Relaxed surfaces of MgPd5S (P4/mmm)

Miller indices refer to the conventional cell with roughly a = 4.0 Å, c = 7.0 Å. A slab's termination, or an adsorbate's site, needn't be the most stable one. Unless it was free, the lattice is the bulk crystal's, which may come from another functional.

A (001) slab (4 Mg, 20 Pd and 4 S atoms), relaxed in RPBE:
28
Lattice="5.6714 0 0 0 5.6714 0 0 0 28.2954" pbc="T T F"
S 2.836 0 7.543
Pd 1.375 1.46 8.606
Pd 4.296 1.46 8.606
Pd 1.375 4.211 8.606
Pd 4.296 4.211 8.606
Mg 0 0 10.6
Pd 0 2.836 10.644
Mg 2.836 2.836 10.6
Pd 2.836 0 10.661
Pd 1.424 1.412 12.687
Pd 4.248 1.412 12.687
Pd 1.424 4.259 12.687
Pd 4.248 4.259 12.687
S 0 2.836 14.094
S 2.836 0 14.201
Pd 1.412 1.424 15.609
Pd 4.259 1.424 15.609
Pd 1.412 4.248 15.609
Pd 4.259 4.248 15.609
Pd 0 2.836 17.634
Mg 0 0 17.696
Pd 2.836 0 17.652
Mg 2.836 2.836 17.696
Pd 1.46 1.375 19.689
Pd 4.211 1.375 19.689
Pd 1.46 4.296 19.689
Pd 4.211 4.296 19.689
S 0 2.836 20.752

A (001) slab with O added as an adsorbate (8 Mg, 1 O, 40 Pd and 8 S atoms), relaxed in RPBE with the first 30 atoms held:
57
Lattice="5.6714 5.6714 0 -5.6714 5.6714 0 0 0 28.2954" pbc="T T F"
S -2.836 5.671 6.293
S 2.836 5.671 6.293
Pd -1.375 1.46 7.356
Pd 1.375 1.46 7.356
Pd -1.375 4.211 7.356
Pd 1.375 4.211 7.356
Pd -1.375 7.132 7.356
Pd 1.375 7.132 7.356
Pd -1.375 9.882 7.356
Pd 1.375 9.882 7.356
Mg 0 0 9.35
Mg -2.836 2.836 9.35
Mg 2.836 2.836 9.35
Mg 0 5.671 9.35
Pd 0 2.836 9.394
Pd -2.836 5.671 9.411
Pd 2.836 5.671 9.411
Pd 0 8.507 9.394
Pd -4.248 4.259 11.437
Pd -1.424 4.259 11.437
Pd 1.424 4.259 11.437
Pd 4.248 4.259 11.437
Pd -4.248 7.083 11.437
Pd -1.424 7.083 11.437
Pd 1.424 7.083 11.437
Pd 4.248 7.083 11.437
S 0 2.836 12.844
S 0 8.507 12.844
S -2.836 5.671 12.951
S 2.836 5.671 12.951
Pd -1.416 1.42 14.367
Pd 1.416 1.42 14.367
Pd -1.416 4.252 14.367
Pd 1.416 4.252 14.367
Pd -1.411 7.096 14.359
Pd 1.411 7.096 14.359
Pd -1.411 9.918 14.359
Pd 1.411 9.918 14.359
Pd 0 2.836 16.372
Pd -2.836 5.671 16.413
Mg 0 5.685 16.439
Pd 2.836 5.671 16.413
Mg -2.823 8.507 16.439
Pd 0 8.507 16.391
Mg 2.823 8.507 16.439
Mg 0 11.33 16.439
Pd -4.206 4.301 18.44
Pd -1.446 4.282 18.441
Pd 1.446 4.282 18.441
Pd 4.206 4.301 18.44
Pd -1.465 7.042 18.44
Pd 1.465 7.042 18.44
Pd -4.225 7.061 18.441
Pd 4.225 7.061 18.441
S 0 2.836 19.495
S 0 8.507 19.497
O 0 2.836 20.991

A (001) slab with O added as an adsorbate (8 Mg, 1 O, 40 Pd and 8 S atoms), relaxed in RPBE with the first 30 atoms held:
57
Lattice="5.6714 5.6714 0 -5.6714 5.6714 0 0 0 28.2954" pbc="T T F"
S -2.836 5.671 6.293
S 2.836 5.671 6.293
Pd -1.375 1.46 7.356
Pd 1.375 1.46 7.356
Pd -1.375 4.211 7.356
Pd 1.375 4.211 7.356
Pd -1.375 7.132 7.356
Pd 1.375 7.132 7.356
Pd -1.375 9.882 7.356
Pd 1.375 9.882 7.356
Mg 0 0 9.35
Mg -2.836 2.836 9.35
Mg 2.836 2.836 9.35
Mg 0 5.671 9.35
Pd 0 2.836 9.394
Pd -2.836 5.671 9.411
Pd 2.836 5.671 9.411
Pd 0 8.507 9.394
Pd -4.248 4.259 11.437
Pd -1.424 4.259 11.437
Pd 1.424 4.259 11.437
Pd 4.248 4.259 11.437
Pd -4.248 7.083 11.437
Pd -1.424 7.083 11.437
Pd 1.424 7.083 11.437
Pd 4.248 7.083 11.437
S 0 2.836 12.844
S 0 8.507 12.844
S -2.836 5.671 12.951
S 2.836 5.671 12.951
Pd -1.414 1.422 14.369
Pd 1.406 1.43 14.373
Pd -1.406 4.242 14.373
Pd 1.414 4.25 14.369
Pd -1.406 7.101 14.373
Pd 1.414 7.093 14.369
Pd -1.414 9.921 14.369
Pd 1.406 9.913 14.373
Pd -2.836 5.671 16.348
Pd 0 2.836 16.415
Mg 2.836 2.849 16.431
Mg 0.014 5.671 16.431
Pd 2.836 5.671 16.417
Mg 5.658 5.671 16.431
Pd 0 8.507 16.415
Mg 2.836 8.493 16.431
Pd 1.452 4.288 18.433
Pd 4.219 4.288 18.433
Pd 1.452 7.055 18.433
Pd 4.219 7.055 18.433
Pd -4.224 4.284 18.474
Pd -1.448 4.284 18.474
Pd -4.224 7.059 18.474
Pd -1.448 7.059 18.474
O -2.836 5.671 19.353
S 0 2.836 19.53
S 0 8.507 19.53

A (001) slab with CO added as an adsorbate (1 C, 8 Mg, 1 O, 40 Pd and 8 S atoms), relaxed in RPBE with the first 30 atoms held:
58
Lattice="5.6714 5.6714 0 -5.6714 5.6714 0 0 0 28.2954" pbc="T T F"
S -2.836 5.671 6.293
S 2.836 5.671 6.293
Pd -1.375 1.46 7.356
Pd 1.375 1.46 7.356
Pd -1.375 4.211 7.356
Pd 1.375 4.211 7.356
Pd -1.375 7.132 7.356
Pd 1.375 7.132 7.356
Pd -1.375 9.882 7.356
Pd 1.375 9.882 7.356
Mg 0 0 9.35
Mg -2.836 2.836 9.35
Mg 2.836 2.836 9.35
Mg 0 5.671 9.35
Pd 0 2.836 9.394
Pd -2.836 5.671 9.411
Pd 2.836 5.671 9.411
Pd 0 8.507 9.394
Pd -4.248 4.259 11.437
Pd -1.424 4.259 11.437
Pd 1.424 4.259 11.437
Pd 4.248 4.259 11.437
Pd -4.248 7.083 11.437
Pd -1.424 7.083 11.437
Pd 1.424 7.083 11.437
Pd 4.248 7.083 11.437
S 0 2.836 12.844
S 0 8.507 12.844
S -2.836 5.671 12.951
S 2.836 5.671 12.951
Pd -1.405 1.422 14.363
Pd 1.417 1.424 14.368
Pd -1.404 4.246 14.367
Pd 1.419 4.246 14.365
Pd -1.404 7.094 14.367
Pd 1.418 7.094 14.365
Pd -1.405 9.918 14.363
Pd 1.418 9.916 14.367
Pd 0.008 2.834 16.393
Mg 2.844 2.851 16.434
Pd -2.825 5.67 16.381
Mg 0.027 5.67 16.434
Pd 2.847 5.67 16.418
Mg 5.664 5.67 16.433
Pd 0.008 8.505 16.393
Mg 2.844 8.488 16.434
Pd 1.455 4.275 18.425
Pd 4.241 4.278 18.426
Pd 1.455 7.064 18.425
Pd 4.241 7.062 18.426
Pd -4.19 4.3 18.467
Pd -1.453 4.3 18.468
Pd -4.19 7.038 18.467
Pd -1.452 7.039 18.467
C -2.822 5.669 19.538
S 0.013 2.832 19.554
S 0.012 8.507 19.554
O -2.822 5.669 20.734
